Relaxed structures from a DFT study of the intrinsic stacking fault on (111) in a random zinc-blende Cd0.917Zn0.083Te alloy

They can include metastable forms and reference structures, such as a clean host or a free molecule. Learned potentials proposed many of the starting structures, and made any amorphous part.

The alloy (Cd66Te72Zn6), relaxed in r2SCAN:
144
Lattice="13.8299 -7.9847 0 0 15.9694 0 0 -2.6616 22.6022" pbc="T T T"
Cd 11.544 -6.661 0.446
Cd 6.899 1.346 0.402
Cd 9.236 -2.665 0.476
Cd 2.31 1.32 0.467
Cd 11.56 1.334 0.478
Cd 9.142 5.329 0.493
Cd 0.045 5.373 0.486
Cd 4.636 5.362 0.48
Zn 2.303 9.331 0.453
Cd 6.871 9.291 0.519
Cd 0.014 13.268 0.466
Cd 4.582 13.252 0.483
Te 2.303 9.329 3.129
Te 6.91 1.335 3.245
Te 11.524 -6.644 3.284
Te 4.605 -2.708 3.317
Te 9.226 -2.682 3.308
Te 2.324 1.343 3.298
Te 11.505 1.352 3.309
Te 0.049 5.349 3.321
Te 13.796 5.34 3.296
Te 4.743 5.382 3.327
Te 9.053 5.404 3.345
Te 6.913 9.172 3.357
Cd 2.299 -1.332 4.234
Cd 6.91 -1.328 4.216
Cd 11.538 -1.326 4.243
Cd 0.004 2.668 4.24
Cd 4.635 2.69 4.245
Cd 9.187 2.707 4.227
Cd 2.384 6.7 4.211
Cd 11.455 6.653 4.218
Cd 0.025 10.642 4.204
Cd 4.606 10.572 4.235
Cd 9.191 -5.356 4.256
Zn 6.88 6.666 4.272
Te 6.787 6.717 6.957
Te 0.028 10.651 7.046
Te 9.191 -5.31 7.091
Te 2.301 -1.355 7.066
Te 6.911 -1.355 7.052
Te 11.565 -1.318 7.074
Te 4.612 2.628 7.079
Te 0.013 2.676 7.072
Te 9.208 2.681 7.059
Te 2.436 6.726 7.063
Te 11.489 6.663 7.053
Te 4.606 10.492 7.081
Zn 4.624 7.968 7.947
Cd 13.818 -7.991 8.003
Cd 6.85 -4.014 8.042
Cd 11.52 -3.99 8.013
Cd 4.609 -0.043 8.049
Cd 9.223 -0.002 7.983
Cd 2.331 4.037 7.986
Cd 11.539 3.992 7.998
Cd 6.894 4.054 7.96
Cd 0.069 7.989 8.004
Cd 9.142 7.966 7.967
Cd 2.353 11.945 8.018
Te 4.613 7.972 10.631
Te 13.822 -7.997 10.837
Te 11.49 -3.98 10.845
Te 9.228 0.003 10.813
Te 2.309 3.969 10.821
Te 6.915 3.979 10.796
Te 11.566 4.009 10.836
Te 0.045 8.006 10.837
Te 9.185 7.985 10.804
Te 6.769 -3.912 10.889
Te 4.607 -0.161 10.89
Te 2.437 12.044 10.854
Cd 6.891 1.301 11.739
Cd 4.616 5.347 11.728
Cd 6.86 9.336 11.71
Cd 2.378 9.35 11.748
Cd 11.503 -6.659 11.766
Zn 4.583 -2.674 11.815
Cd 9.16 -2.655 11.787
Cd 2.329 1.29 11.77
Cd 11.538 1.334 11.768
Cd 0.001 5.323 11.767
Cd 9.22 5.315 11.774
Cd 0.071 13.292 11.805
Te 4.487 -2.72 14.511
Te 11.547 -6.67 14.606
Te 9.194 -2.658 14.625
Te 2.323 1.334 14.606
Te 6.889 1.326 14.576
Te 11.508 1.316 14.605
Te 9.23 5.301 14.614
Te 0.007 5.356 14.603
Te 4.623 5.362 14.573
Te 6.911 9.306 14.552
Te 2.322 9.453 14.606
Te 0.133 13.227 14.649
Cd 6.843 -3.993 15.493
Cd 4.611 -0.055 15.544
Cd 0.033 -0.043 15.541
Cd 2.321 4.013 15.529
Cd 11.569 3.985 15.538
Cd 0.034 8.037 15.539
Cd 4.592 8.027 15.547
Cd 9.218 7.982 15.536
Zn 2.337 11.975 15.498
Cd 11.531 -3.988 15.553
Cd 9.184 0.015 15.582
Cd 6.898 3.98 15.58
Te 2.343 11.97 18.191
Te 6.911 -4.005 18.336
Te 11.527 -3.96 18.393
Te 0.039 0.009 18.378
Te 4.737 0.05 18.395
Te 13.796 0.03 18.378
Te 9.085 0.08 18.425
Te 6.889 3.858 18.43
Te 2.304 3.995 18.366
Te 11.528 4.002 18.372
Te 4.615 7.959 18.378
Te 9.222 7.966 18.374
Cd 11.536 -6.648 19.308
Cd 4.607 -2.652 19.271
Cd 9.191 -2.624 19.296
Cd 2.371 1.327 19.313
Zn 6.9 1.333 19.306
Cd 11.464 1.342 19.333
Cd 9.186 5.287 19.309
Cd 0.021 5.351 19.345
Cd 2.306 9.331 19.297
Cd 6.916 9.309 19.324
Cd 0.055 13.288 19.256
Cd 4.611 5.295 19.356
Te 6.883 1.343 21.981
Te 11.568 -6.633 22.141
Te 4.594 -2.713 22.106
Te 9.241 -2.658 22.129
Te 2.334 1.335 22.149
Te 9.194 5.334 22.141
Te 2.297 9.186 22.147
Te 0.023 13.272 22.096
Te 11.481 1.349 22.167
Te 0.12 5.406 22.185
Te 4.487 5.397 22.192
Te 6.922 9.296 22.158

The alloy (Cd66Te72Zn6), relaxed in r2SCAN:
144
Lattice="13.8299 -7.9847 0 0 15.9694 0 2.305 1.3308 22.6024" pbc="T T T"
Cd 6.895 1.343 0.397
Cd 11.543 9.311 0.443
Cd 9.233 -2.669 0.468
Cd 13.869 -2.606 0.492
Cd 2.309 1.316 0.469
Cd 11.565 1.339 0.486
Cd 9.15 5.327 0.493
Cd 13.844 5.284 0.464
Cd 4.637 5.367 0.477
Zn 2.304 9.328 0.456
Cd 6.869 9.288 0.522
Cd 4.582 13.252 0.482
Te 2.304 9.323 3.131
Te 6.905 1.33 3.24
Te 9.224 -2.685 3.3
Te 13.873 -2.632 3.326
Te 2.322 1.338 3.3
Te 11.508 1.354 3.316
Te 13.795 5.336 3.294
Te 4.742 5.385 3.324
Te 9.057 5.401 3.345
Te 11.523 9.325 3.281
Te 4.604 13.26 3.317
Te 6.91 9.169 3.36
Cd 13.833 -5.316 4.235
Cd 6.911 -1.331 4.215
Cd 11.528 -1.325 4.248
Cd 4.632 2.693 4.235
Cd 9.181 2.702 4.222
Cd 13.861 2.657 4.211
Cd 2.383 6.696 4.218
Cd 11.456 6.654 4.219
Cd 4.603 10.572 4.238
Cd 2.297 14.631 4.238
Zn 6.882 6.661 4.271
Cd 9.19 10.613 4.251
Te 6.793 6.713 6.956
Te 13.846 -5.3 7.067
Te 6.917 -1.352 7.051
Te 11.552 -1.31 7.08
Te 4.611 2.642 7.067
Te 9.205 2.681 7.053
Te 13.874 2.672 7.052
Te 2.437 6.727 7.07
Te 11.497 6.67 7.054
Te 4.602 10.496 7.085
Te 9.194 10.665 7.085
Te 2.301 14.613 7.07
Zn 4.632 7.968 7.941
Cd 11.523 -3.986 8.01
Cd 4.613 -0.029 8.019
Cd 9.216 0.01 8.009
Cd 13.892 0.004 7.999
Cd 2.33 4.038 7.998
Cd 6.895 4.05 7.968
Cd 11.541 3.991 7.973
Cd 9.144 7.973 7.958
Cd 13.825 7.992 8.006
Cd 6.85 11.955 8.037
Cd 2.362 11.953 8.054
Te 4.629 7.968 10.622
Te 11.497 -3.983 10.841
Te 9.215 0.019 10.842
Te 13.863 0.015 10.832
Te 2.31 3.96 10.834
Te 6.914 3.962 10.805
Te 11.56 4.001 10.808
Te 9.183 7.994 10.795
Te 13.831 7.996 10.84
Te 4.614 -0.136 10.857
Te 2.448 12.058 10.894
Te 6.767 12.055 10.883
Cd 4.62 5.345 11.722
Cd 9.224 5.319 11.737
Cd 2.381 9.333 11.712
Cd 6.864 9.337 11.729
Cd 9.162 -2.659 11.76
Cd 13.833 -2.664 11.776
Cd 2.347 1.284 11.801
Cd 6.874 1.297 11.807
Cd 11.541 1.342 11.784
Cd 13.877 5.322 11.773
Cd 11.497 9.31 11.774
Zn 4.611 13.344 11.806
Te 4.611 13.452 14.499
Te 9.222 -2.667 14.595
Te 13.856 -2.677 14.614
Te 2.434 1.256 14.647
Te 11.508 1.33 14.622
Te 4.628 5.337 14.566
Te 9.197 5.308 14.574
Te 13.813 5.305 14.608
Te 2.331 9.339 14.558
Te 6.914 9.331 14.574
Te 11.526 9.289 14.614
Te 6.788 1.275 14.656
Cd 11.53 -4.005 15.548
Zn 4.614 -0.028 15.512
Cd 9.172 -0.001 15.538
Cd 13.855 0.013 15.54
Cd 2.35 3.96 15.534
Cd 4.616 7.993 15.544
Cd 13.874 7.978 15.531
Cd 2.354 12.022 15.499
Cd 6.866 12.017 15.497
Cd 6.905 3.972 15.571
Cd 11.49 3.999 15.587
Cd 9.2 7.961 15.58
Te 4.632 -0.032 18.201
Te 2.274 11.999 18.346
Te 6.908 11.952 18.341
Te 11.53 -4.015 18.384
Te 9.226 -0.015 18.374
Te 13.838 0.033 18.383
Te 2.35 3.996 18.372
Te 7.037 4.049 18.417
Te 11.389 4.072 18.428
Te 9.19 7.85 18.431
Te 4.604 7.982 18.375
Te 13.828 7.991 18.367
Cd 9.21 -2.684 19.318
Cd 13.85 -2.655 19.302
Cd 2.351 1.304 19.256
Cd 6.901 1.333 19.259
Cd 11.511 1.371 19.308
Cd 4.669 5.32 19.333
Zn 9.206 5.328 19.315
Cd 13.778 5.328 19.32
Cd 2.323 9.348 19.344
Cd 6.913 9.297 19.343
Cd 11.489 9.274 19.313
Cd 4.605 13.302 19.305
Te 9.192 5.336 21.987
Te 13.875 -2.639 22.136
Te 2.326 1.296 22.096
Te 6.894 1.278 22.099
Te 11.551 1.336 22.138
Te 11.499 9.324 22.144
Te 9.223 -2.688 22.154
Te 4.635 5.329 22.165
Te 13.791 5.34 22.157
Te 2.425 9.401 22.184
Te 6.792 9.392 22.182
Te 4.602 13.174 22.151

The alloy (Cd66Te72Zn6), relaxed in r2SCAN:
144
Lattice="13.8299 -7.9847 0 0 15.9694 0 -2.305 1.3308 22.6036" pbc="T T T"
Cd 11.538 -6.656 0.446
Cd 6.899 1.346 0.405
Cd 9.234 -2.663 0.474
Cd 2.313 1.318 0.463
Cd 11.561 1.337 0.48
Cd 9.145 5.334 0.494
Cd 0.036 5.373 0.483
Cd 4.635 5.367 0.477
Zn 2.304 9.329 0.454
Cd 6.868 9.288 0.521
Cd 0.018 13.265 0.463
Cd 4.582 13.254 0.481
Te 2.305 9.324 3.129
Te 6.913 1.332 3.247
Te 11.525 -6.646 3.281
Te 9.224 -2.683 3.307
Te 2.327 1.338 3.295
Te 11.508 1.35 3.311
Te 0.046 5.352 3.317
Te 4.746 5.384 3.325
Te 9.056 5.401 3.344
Te -0.03 13.321 3.295
Te 4.609 13.26 3.315
Te 6.912 9.171 3.359
Cd 6.911 -1.328 4.224
Cd 11.534 -1.329 4.248
Cd 0.007 2.67 4.226
Cd 4.636 2.69 4.237
Cd 9.19 2.704 4.228
Cd 2.385 6.695 4.212
Cd 11.457 6.65 4.215
Cd 0.029 10.64 4.207
Cd 4.604 10.572 4.237
Cd 2.304 14.632 4.236
Zn 6.885 6.665 4.273
Cd 9.194 10.611 4.251
Te 6.795 6.72 6.957
Te 11.485 6.665 7.049
Te 0.031 10.652 7.048
Te 9.196 -5.31 7.085
Te 6.904 -1.348 7.061
Te 11.555 -1.321 7.079
Te 4.613 2.637 7.07
Te 0.012 2.686 7.057
Te 9.209 2.681 7.06
Te 2.437 6.725 7.064
Te 4.595 10.499 7.083
Te 2.309 14.611 7.067
Zn 4.629 7.971 7.934
Cd 11.521 -3.994 8.023
Cd 9.217 0.002 7.997
Cd 2.329 4.034 7.988
Cd 11.542 3.994 7.993
Cd 6.896 4.055 7.958
Cd 0.064 7.985 7.995
Cd 9.146 7.973 7.981
Cd 2.346 11.948 8.048
Cd 6.854 11.951 8.025
Cd -0.009 15.971 7.966
Cd 4.603 -0.024 8.056
Te 4.629 7.971 10.615
Te -0.004 0.001 10.796
Te 9.225 0.006 10.83
Te 2.309 3.951 10.824
Te 6.919 3.976 10.794
Te 11.571 4.012 10.831
Te 0.039 7.992 10.827
Te 9.196 7.997 10.822
Te 11.498 -3.997 10.855
Te 4.6 -0.132 10.898
Te 2.427 12.048 10.888
Te 6.783 12.045 10.869
Cd 4.613 5.346 11.701
Cd 2.383 9.325 11.721
Cd 6.86 9.333 11.734
Zn 4.61 -2.659 11.767
Cd 9.167 -2.663 11.777
Cd 2.303 1.282 11.814
Cd 6.893 1.309 11.777
Cd 11.546 1.338 11.764
Cd 0.009 5.313 11.771
Cd 9.223 5.318 11.761
Cd 11.529 9.296 11.8
Cd 0.054 13.331 11.805
Te 4.619 -2.662 14.442
Te 4.585 5.326 14.544
Te 9.24 -2.675 14.614
Te 6.891 1.339 14.617
Te 11.538 1.362 14.601
Te 0.014 5.321 14.608
Te 9.201 5.309 14.599
Te 11.65 9.233 14.646
Te 2.335 9.33 14.57
Te 6.908 9.289 14.58
Te 2.176 1.273 14.662
Te 0.004 13.449 14.65
Cd 11.553 -4.039 15.546
Cd 4.563 -0.027 15.5
Cd 0.021 7.999 15.526
Cd 9.251 7.984 15.524
Cd 2.314 12.019 15.492
Cd 6.895 11.973 15.501
Cd 9.227 0.011 15.55
Cd 2.315 3.973 15.572
Cd 6.872 4.014 15.572
Cd 11.543 4.036 15.553
Cd 4.604 7.96 15.595
Zn 0.005 15.962 15.555
Te 0.019 -0.009 18.236
Te 4.616 -0.028 18.344
Te 2.318 11.954 18.339
Te 6.908 11.957 18.345
Te 11.562 -3.983 18.382
Te 9.222 0.033 18.39
Te 11.485 4.02 18.389
Te 2.433 4.051 18.417
Te 6.774 4.072 18.418
Te 4.584 7.849 18.439
Te -0.001 7.99 18.364
Te 9.213 7.994 18.361
Cd 11.556 -6.671 19.273
Cd 9.22 -2.659 19.294
Cd 2.31 1.336 19.262
Cd 6.889 1.369 19.297
Cd 11.544 1.356 19.348
Cd 0.061 5.326 19.322
Zn 4.599 5.327 19.32
Cd 9.15 5.337 19.332
Cd 2.306 9.299 19.344
Cd 6.879 9.286 19.305
Cd 0.01 13.307 19.295
Cd 4.609 13.288 19.33
Te 4.582 5.337 21.991
Te 9.257 -2.64 22.13
Te 2.292 1.28 22.102
Te 6.937 1.338 22.13
Te 6.887 9.33 22.137
Te 11.541 9.282 22.109
Te -0.004 13.174 22.147
Te 0.026 5.33 22.157
Te 9.175 5.344 22.167
Te -2.186 9.398 22.187
Te 2.181 9.392 22.183
Te 4.616 13.285 22.161

The alloy (Cd66Te72Zn6), relaxed in r2SCAN:
144
Lattice="13.8299 -7.9847 0 0 15.9694 0 2.305 1.3308 22.6023" pbc="T T T"
Cd 6.913 1.355 0.426
Cd 9.229 -2.663 0.47
Cd 13.871 -2.61 0.488
Cd 2.307 1.312 0.461
Cd 11.573 1.354 0.462
Cd 9.165 5.329 0.484
Cd 13.846 5.284 0.476
Cd 4.639 5.362 0.476
Zn 2.302 9.322 0.463
Cd 6.862 9.288 0.511
Cd 11.538 9.313 0.454
Cd 4.577 13.248 0.479
Te 2.306 9.32 3.136
Te 9.221 -2.681 3.302
Te 13.876 -2.633 3.32
Te 2.321 1.34 3.295
Te 6.915 1.336 3.264
Te 11.511 1.36 3.296
Te 13.798 5.337 3.302
Te 4.744 5.381 3.322
Te 9.062 5.401 3.335
Te 11.521 9.328 3.29
Te 4.604 13.258 3.315
Te 6.91 9.171 3.35
Cd 13.835 -5.313 4.239
Cd 6.907 -1.331 4.222
Cd 11.531 -1.319 4.229
Cd 4.629 2.69 4.242
Cd 9.197 2.709 4.233
Cd 13.86 2.655 4.209
Cd 2.385 6.691 4.218
Cd 11.456 6.654 4.22
Cd 4.606 10.571 4.239
Cd 2.302 14.636 4.239
Zn 6.885 6.662 4.259
Cd 9.185 10.616 4.253
Te 6.79 6.714 6.943
Te 13.864 2.665 7.05
Te 13.842 -5.3 7.071
Te 6.908 -1.353 7.06
Te 11.552 -1.317 7.061
Te 4.608 2.636 7.076
Te 9.213 2.686 7.064
Te 2.434 6.717 7.07
Te 11.488 6.665 7.053
Te 4.598 10.493 7.086
Te 9.182 10.668 7.088
Te 2.304 14.614 7.07
Zn 4.628 7.963 7.932
Cd 11.515 -3.986 8.009
Cd 4.608 -0.03 8.046
Cd 9.22 0.004 7.99
Cd 13.888 -0.004 7.992
Cd 2.328 4.031 8.011
Cd 11.548 3.994 8
Cd 6.894 4.054 7.957
Cd 9.138 7.974 7.953
Cd 13.819 7.986 7.99
Cd 2.351 11.949 8.04
Cd 6.84 11.956 8.052
Te 4.627 7.964 10.612
Te 11.489 -3.98 10.841
Te 9.233 0.007 10.822
Te 13.857 0.003 10.823
Te 2.312 3.953 10.85
Te 6.917 3.98 10.794
Te 11.582 4.01 10.839
Te 9.179 7.995 10.789
Te 13.822 7.988 10.822
Te 4.615 -0.133 10.887
Te 2.432 12.049 10.88
Te 6.754 12.059 10.901
Cd 4.619 5.349 11.728
Cd 9.23 5.322 11.733
Cd 2.373 9.325 11.688
Cd 6.858 9.335 11.718
Cd 9.155 -2.66 11.769
Cd 13.83 -2.671 11.775
Cd 2.324 1.273 11.804
Cd 6.903 1.31 11.761
Cd 11.542 1.339 11.779
Cd 13.897 5.337 11.814
Cd 11.499 9.307 11.754
Zn 4.58 13.331 11.808
Te 2.32 9.297 14.528
Te 4.483 13.384 14.494
Te 9.183 -2.653 14.601
Te 13.835 -2.691 14.608
Te 2.306 1.185 14.644
Te 6.936 1.342 14.595
Te 11.544 1.351 14.613
Te 4.624 5.318 14.57
Te 9.245 5.334 14.564
Te 6.878 9.303 14.556
Te 11.509 9.299 14.589
Te 13.949 5.397 14.655
Cd 13.841 -5.374 15.537
Cd 6.837 -1.339 15.512
Cd 11.519 -1.335 15.538
Cd 4.593 2.637 15.512
Cd 13.88 2.688 15.521
Cd 2.318 6.651 15.54
Cd 9.188 10.635 15.516
Cd 4.586 10.707 15.466
Zn 2.325 14.624 15.507
Cd 9.233 2.692 15.574
Cd 6.936 6.643 15.565
Cd 11.551 6.639 15.566
Te 2.304 14.609 18.199
Te 4.636 10.64 18.305
Te 13.807 -5.345 18.374
Te 6.895 -1.317 18.357
Te 11.515 -1.31 18.376
Te 4.605 2.671 18.351
Te 13.858 2.655 18.362
Te 9.221 2.808 18.418
Te 7.048 6.601 18.413
Te 11.406 6.576 18.408
Te 2.343 6.66 18.378
Te 9.204 10.64 18.356
Cd 9.204 -2.665 19.311
Cd 13.84 -2.657 19.303
Cd 2.306 1.283 19.254
Cd 6.931 1.363 19.294
Cd 11.514 1.373 19.303
Cd 4.671 5.333 19.32
Zn 9.221 5.329 19.311
Cd 13.817 5.339 19.271
Cd 2.347 9.333 19.334
Cd 6.912 9.295 19.334
Cd 11.492 9.27 19.306
Cd 4.585 13.293 19.304
Te 9.201 5.339 21.99
Te 13.87 -2.638 22.142
Te 2.313 1.292 22.1
Te 6.917 1.286 22.134
Te 11.555 1.342 22.139
Te 13.805 5.354 22.12
Te 11.497 9.329 22.142
Te 9.221 -2.684 22.151
Te 4.637 5.326 22.158
Te 2.43 9.396 22.178
Te 6.784 9.386 22.177
Te 4.593 13.165 22.154

The alloy (Cd66Te72Zn6), relaxed in r2SCAN:
144
Lattice="13.8299 -7.9847 0 0 15.9694 0 -2.305 1.3308 22.602" pbc="T T T"
Cd 6.908 1.343 0.411
Cd 11.519 -6.645 0.467
Cd 9.22 -2.667 0.463
Cd 2.325 1.312 0.461
Cd 11.565 1.339 0.475
Cd 9.149 5.333 0.498
Cd 0.037 5.373 0.483
Cd 4.64 5.361 0.477
Zn 2.309 9.325 0.458
Cd 6.864 9.294 0.506
Cd 4.583 13.25 0.493
Cd 0.027 13.265 0.459
Te 2.305 9.322 3.133
Te 11.514 -6.64 3.3
Te 9.217 -2.685 3.296
Te 2.329 1.339 3.296
Te 6.913 1.334 3.253
Te 11.508 1.353 3.307
Te 0.044 5.349 3.316
Te 4.744 5.382 3.323
Te 9.058 5.404 3.346
Te 6.91 9.174 3.347
Te -0.029 13.319 3.293
Te 4.606 13.26 3.322
Cd 6.91 -1.328 4.224
Cd 11.528 -1.329 4.232
Cd 0.008 2.668 4.23
Cd 4.635 2.692 4.245
Cd 9.192 2.706 4.23
Cd 2.383 6.692 4.211
Cd 11.461 6.651 4.219
Cd 0.028 10.64 4.209
Cd 4.605 10.571 4.238
Cd 2.299 14.635 4.239
Zn 6.883 6.667 4.263
Cd 9.18 10.618 4.264
Te 6.793 6.717 6.945
Te 9.184 -5.302 7.098
Te 6.91 -1.354 7.06
Te 11.553 -1.317 7.063
Te 4.616 2.638 7.078
Te 0.012 2.683 7.063
Te 9.216 2.684 7.062
Te 2.439 6.718 7.063
Te 11.493 6.666 7.054
Te 4.603 10.496 7.084
Te 0.033 10.653 7.051
Te 2.305 14.612 7.07
Zn 4.63 7.966 7.93
Cd 11.52 -3.985 8.011
Cd -0.006 0.003 7.992
Cd 4.609 -0.031 8.045
Cd 9.22 0.004 7.992
Cd 2.328 4.03 7.999
Cd 11.546 3.998 8.004
Cd 6.902 4.057 7.959
Cd 0.063 7.98 7.983
Cd 9.142 7.971 7.961
Cd 2.354 11.947 8.04
Cd 6.843 11.957 8.058
Te 4.628 7.967 10.608
Te 11.491 -3.974 10.843
Te -0.006 0.008 10.824
Te 9.22 0.009 10.823
Te 2.301 3.948 10.836
Te 6.925 3.983 10.796
Te 11.572 4.018 10.844
Te 0.03 7.988 10.815
Te 9.176 7.994 10.799
Te 4.608 -0.138 10.885
Te 2.433 12.041 10.88
Te 6.755 12.059 10.906
Cd 4.61 5.344 11.693
Cd 2.375 9.318 11.697
Cd 6.856 9.336 11.728
Cd 11.498 9.312 11.748
Cd 9.156 -2.658 11.775
Zn 4.577 -2.642 11.811
Cd 2.327 1.276 11.812
Cd 6.888 1.313 11.762
Cd 11.541 1.336 11.754
Cd 0.003 5.32 11.78
Cd 9.226 5.328 11.771
Cd 0.069 13.322 11.8
Te 4.485 -2.59 14.496
Te 4.608 5.309 14.53
Te 2.33 9.281 14.538
Te 9.193 -2.648 14.608
Te 11.552 1.343 14.585
Te 6.913 1.351 14.596
Te 0.018 5.303 14.614
Te 9.239 5.343 14.606
Te 6.877 9.309 14.568
Te 11.514 9.309 14.581
Te 0.133 13.381 14.639
Te 2.321 1.195 14.655
Zn 2.33 -1.34 15.504
Cd 6.839 -1.334 15.501
Cd 11.531 -1.328 15.547
Cd 0.017 2.616 15.529
Cd 9.238 2.669 15.541
Cd 9.195 10.639 15.521
Cd 0.052 10.67 15.487
Cd 4.582 10.707 15.488
Cd 4.591 2.663 15.557
Cd 2.335 6.638 15.57
Cd 6.89 6.639 15.553
Cd 11.577 6.65 15.555
Te 2.316 -1.325 18.195
Te 6.895 -1.31 18.343
Te 0.033 10.624 18.324
Te 4.596 10.655 18.331
Te 11.557 -1.331 18.386
Te -0.002 2.66 18.364
Te 9.242 2.655 18.378
Te 4.603 2.812 18.404
Te 2.436 6.6 18.415
Te 6.787 6.581 18.4
Te 11.514 6.626 18.392
Te 9.193 10.625 18.361
Cd 9.212 -2.658 19.291
Cd 2.329 1.322 19.256
Cd 11.564 1.341 19.343
Cd 6.89 1.369 19.288
Cd 0.061 5.328 19.321
Zn 4.609 5.33 19.31
Cd 9.163 5.324 19.326
Cd 2.32 9.293 19.334
Cd 6.876 9.279 19.296
Cd 11.519 9.307 19.307
Cd 0.043 13.292 19.285
Cd 4.584 13.318 19.288
Te 4.589 5.333 21.988
Te 9.253 -2.636 22.132
Te 2.306 1.271 22.101
Te 6.942 1.336 22.127
Te 6.884 9.328 22.134
Te 11.527 9.295 22.142
Te 0.005 13.167 22.143
Te 4.604 13.288 22.129
Te 0.028 5.326 22.159
Te 9.18 5.347 22.166
Te -2.18 9.399 22.186
Te 2.181 9.384 22.177

The alloy (Cd66Te72Zn6), relaxed in r2SCAN:
144
Lattice="13.8299 -7.9847 0 0 15.9694 0 0 -2.6616 22.6027" pbc="T T T"
Cd 6.906 1.352 0.415
Cd 11.539 -6.652 0.454
Cd 9.225 -2.662 0.472
Cd 2.313 1.323 0.481
Cd 11.566 1.34 0.473
Cd 9.148 5.333 0.496
Cd 0.051 5.363 0.471
Cd 4.632 5.35 0.463
Zn 2.305 9.317 0.473
Cd 6.865 9.287 0.512
Cd 0.021 13.282 0.457
Cd 4.582 13.259 0.482
Te 2.305 9.318 3.144
Te 11.52 -6.644 3.29
Te 4.607 -2.707 3.317
Te 9.222 -2.684 3.304
Te 2.325 1.342 3.307
Te 6.914 1.334 3.256
Te 11.51 1.353 3.305
Te 0.052 5.344 3.307
Te 13.797 5.341 3.291
Te 4.741 5.378 3.313
Te 9.057 5.402 3.345
Te 6.909 9.171 3.351
Cd 2.299 -1.337 4.237
Cd 6.911 -1.33 4.223
Cd 11.539 -1.329 4.226
Cd 0.002 2.669 4.239
Cd 4.636 2.693 4.245
Cd 9.194 2.705 4.231
Cd 2.385 6.686 4.217
Cd 11.456 6.652 4.222
Cd 0.028 10.646 4.207
Cd 4.606 10.574 4.24
Cd 9.184 -5.356 4.256
Zn 6.879 6.663 4.26
Te 6.789 6.719 6.943
Te 0.035 10.657 7.049
Te 9.181 -5.305 7.091
Te 2.301 -1.355 7.068
Te 6.911 -1.35 7.06
Te 11.559 -1.317 7.057
Te 4.614 2.639 7.077
Te 0.009 2.686 7.07
Te 9.216 2.686 7.062
Te 2.436 6.72 7.068
Te 11.489 6.668 7.057
Te 4.601 10.496 7.087
Zn 4.628 7.965 7.936
Cd 13.82 -7.98 7.996
Cd 11.512 -3.984 8.008
Cd 4.606 -0.031 8.04
Cd 9.227 0.003 7.985
Cd 2.328 4.031 8
Cd 11.547 3.998 8.004
Cd 6.9 4.06 7.955
Cd 0.061 7.987 7.989
Cd 9.138 7.971 7.965
Cd 2.355 11.951 8.042
Cd 6.843 -4.009 8.052
Te 4.626 7.959 10.617
Te 13.824 -7.982 10.828
Te 11.477 -3.978 10.839
Te 9.235 0.004 10.816
Te 2.304 3.949 10.837
Te 6.925 3.985 10.79
Te 11.579 4.011 10.843
Te 0.029 7.99 10.82
Te 9.177 7.986 10.803
Te 6.757 -3.909 10.901
Te 4.604 -0.142 10.88
Te 2.439 12.047 10.881
Cd 11.498 -6.659 11.75
Cd 6.894 1.307 11.721
Cd 4.613 5.335 11.715
Cd 2.375 9.325 11.695
Cd 6.855 9.338 11.718
Cd 9.15 -2.655 11.786
Cd 13.823 -2.672 11.758
Zn 4.586 -2.641 11.819
Cd 2.326 1.278 11.811
Cd 11.543 1.337 11.776
Cd 9.232 5.316 11.769
Cd 0.072 13.316 11.807
Te 4.499 -2.584 14.508
Te 2.324 9.303 14.535
Te 11.515 -6.654 14.585
Te 13.825 -2.693 14.59
Te 9.176 -2.64 14.619
Te 6.919 1.342 14.551
Te 11.545 1.351 14.61
Te 4.612 5.292 14.555
Te 9.247 5.323 14.604
Te 6.875 9.32 14.557
Te 0.135 13.374 14.646
Te 2.319 1.199 14.653
Cd 9.192 -5.328 15.52
Zn 2.334 -1.337 15.491
Cd 6.838 -1.307 15.539
Cd 11.525 -1.331 15.543
Cd 0.02 2.62 15.545
Cd 2.311 6.643 15.502
Cd 6.907 6.649 15.524
Cd 11.576 6.652 15.541
Cd 0.048 10.67 15.53
Cd 4.584 10.709 15.501
Cd 4.613 2.628 15.558
Cd 9.211 2.653 15.563
Te 2.321 -1.335 18.178
Te 2.333 6.638 18.335
Te 4.604 10.673 18.346
Te 9.21 -5.304 18.36
Te 11.543 -1.338 18.382
Te 6.901 -1.183 18.391
Te 4.738 2.608 18.407
Te 9.095 2.583 18.406
Te 13.819 2.636 18.373
Te 0.036 2.659 18.384
Te 11.51 6.634 18.376
Te 6.903 6.652 18.362
Cd 11.529 -6.65 19.303
Cd 4.608 -2.614 19.276
Cd 9.188 -2.621 19.292
Cd 2.367 1.295 19.268
Zn 6.908 1.336 19.3
Cd 11.475 1.334 19.327
Cd 0.036 5.332 19.345
Cd 4.615 5.295 19.343
Cd 9.191 5.277 19.305
Cd 2.315 9.294 19.328
Cd 6.905 9.321 19.313
Cd 0.041 13.315 19.253
Te 6.895 1.343 21.98
Te 11.56 -6.627 22.141
Te 4.599 -2.699 22.115
Te 9.243 -2.652 22.13
Te 2.334 1.32 22.116
Te 9.196 5.336 22.142
Te 0.021 13.293 22.099
Te 11.487 1.357 22.165
Te 0.124 5.402 22.188
Te 4.482 5.389 22.186
Te 2.3 9.169 22.175
Te 6.915 9.293 22.153
